Relaxed structures: Pm-3m FeCo(110) on Fm-3m ScSb(100)

3 cells of FeCo(110) on 2 of ScSb(100), with [1-10] along [011]; the film is strained by +3.8% and −2.1% in the plane and −0.9% along its normal. The learned potential PET-MAD placed the film on the substrate, for up to three pairs of terminations. DFT then relaxed up to 6 Å on each side of the interface, with the rest of the substrate held and the rest of the film rigid, and the same atoms of each slab alone.

The interface (18 Co, 18 Fe, 8 Sb and 8 Sc atoms), relaxed in r2SCAN+rVV10:
52
Lattice="4.152 0 0 0 8.3039 0 0 0 34.56" pbc="T T F"
Sb 4.152 0.005 6.671
Sb 4.152 4.157 6.671
Sc 2.073 2.085 6.968
Sc 2.073 6.237 6.968
Sc 0.001 0.003 9.706
Sc 0.001 4.155 9.706
Sb 2.076 2.079 9.797
Sb 2.076 6.231 9.797
Sb 4.151 0.023 12.644
Sb 4.146 4.168 12.647
Sc 2.07 2.095 12.711
Sc 2.078 6.249 12.706
Sc 0.037 0.009 15.52
Sc 4.149 4.219 15.521
Sb 1.976 2.114 15.737
Sb 2.137 6.275 15.701
Fe 2.974 7.75 17.95
Co 0.946 0.865 18.028
Fe 3.118 2.223 18.032
Co 0.957 3.578 18.023
Fe 2.998 5.019 17.982
Co 0.88 6.379 17.998
Co 3.036 0.84 19.997
Fe 0.961 2.226 20.003
Co 3.037 3.616 19.993
Fe 0.94 5.001 19.967
Co 3.015 6.381 19.985
Fe 0.938 7.76 19.964
Co 0.95 0.841 21.989
Fe 3.031 2.229 21.986
Co 0.95 3.616 21.988
Fe 3.027 5.001 21.984
Co 0.946 6.38 21.982
Fe 3.026 7.762 21.985
Co 3.026 0.846 23.982
Fe 0.951 2.23 23.982
Co 3.026 3.614 23.982
Fe 0.951 4.998 23.982
Co 3.026 6.382 23.982
Fe 0.951 7.766 23.982
Co 0.951 0.846 25.963
Fe 3.026 2.23 25.963
Co 0.951 3.614 25.963
Fe 3.026 4.998 25.963
Co 0.951 6.382 25.963
Fe 3.026 7.766 25.963
Co 3.026 0.846 27.944
Fe 0.951 2.23 27.944
Co 3.026 3.614 27.944
Fe 0.951 4.998 27.944
Co 3.026 6.382 27.944
Fe 0.951 7.766 27.944

The strained slab of Pm-3m FeCo(110) alone (18 Co and 18 Fe atoms), relaxed in r2SCAN+rVV10:
36
Lattice="4.152 0 0 0 8.3039 0 0 0 23.04" pbc="T T F"
Fe 2.836 2.313 6.525
Fe 2.836 5.081 6.525
Fe 2.836 7.849 6.525
Co 0.761 0.929 6.615
Co 0.761 3.697 6.615
Co 0.761 6.465 6.615
Co 2.839 0.929 8.525
Fe 0.763 2.313 8.501
Co 2.839 3.697 8.525
Fe 0.763 5.081 8.501
Co 2.839 6.465 8.525
Fe 0.763 7.849 8.501
Co 0.758 0.929 10.525
Fe 2.834 2.313 10.516
Co 0.758 3.697 10.525
Fe 2.834 5.081 10.516
Co 0.758 6.465 10.525
Fe 2.834 7.849 10.516
Co 2.836 0.929 12.511
Fe 0.76 2.313 12.511
Co 2.836 3.697 12.511
Fe 0.76 5.081 12.511
Co 2.836 6.465 12.511
Fe 0.76 7.849 12.511
Co 0.76 0.929 14.491
Fe 2.836 2.313 14.491
Co 0.76 3.697 14.491
Fe 2.836 5.081 14.491
Co 0.76 6.465 14.491
Fe 2.836 7.849 14.491
Co 2.836 0.929 16.473
Fe 0.76 2.313 16.473
Co 2.836 3.697 16.473
Fe 0.76 5.081 16.473
Co 2.836 6.465 16.473
Fe 0.76 7.849 16.473
